Relaxed crystal structures

NaGdCu2F8 (I422), relaxed in r2SCAN+U:
{"group": "I422", "cell": {"a": 5.386, "c": 10.351}, "sites": [["Na", "2a", 0, 0, 0], ["Gd", "2b", 0, 0, 0.5], ["Cu", "4d", 0, 0.5, 0.25], ["F", "16k", 0.1725, 0.3136, 0.623]]}

CuPtF6 (P-1), relaxed in r2SCAN+U:
{"group": "P-1", "cell": {"a": 4.884, "b": 4.969, "c": 5.398, "alpha": 61.5, "beta": 87.51, "gamma": 60.22}, "sites": [["Pt", "1a", 0, 0, 0], ["Cu", "1f", 0.5, 0, 0.5], ["F", "2i", 0.087, 0.512, 0.2446], ["F", "2i", 0.2503, 0.8496, 0.7487], ["F", "2i", 0.391, 0.8463, 0.244]]}

CuPtF6 (P-1), relaxed in HSE06:
{"group": "P-1", "cell": {"a": 5.037, "b": 5.142, "c": 5.43, "alpha": 60.72, "beta": 87.22, "gamma": 59.8}, "sites": [["Pt", "1a", 0, 0, 0], ["Cu", "1f", 0.5, 0, 0.5], ["F", "2i", 0.1059, 0.5169, 0.243], ["F", "2i", 0.25, 0.8696, 0.7495], ["F", "2i", 0.3691, 0.8676, 0.2407]]}

TlCuF6 (R-3), relaxed in r2SCAN+U:
{"group": "R-3", "cell": {"a": 5.035, "c": 14.058}, "sites": [["Tl", "3a", 0, 0, 0], ["Cu", "3b", 0, 0, 0.5], ["F", "18f", 0.3401, 0.3652, 0.0889]]}
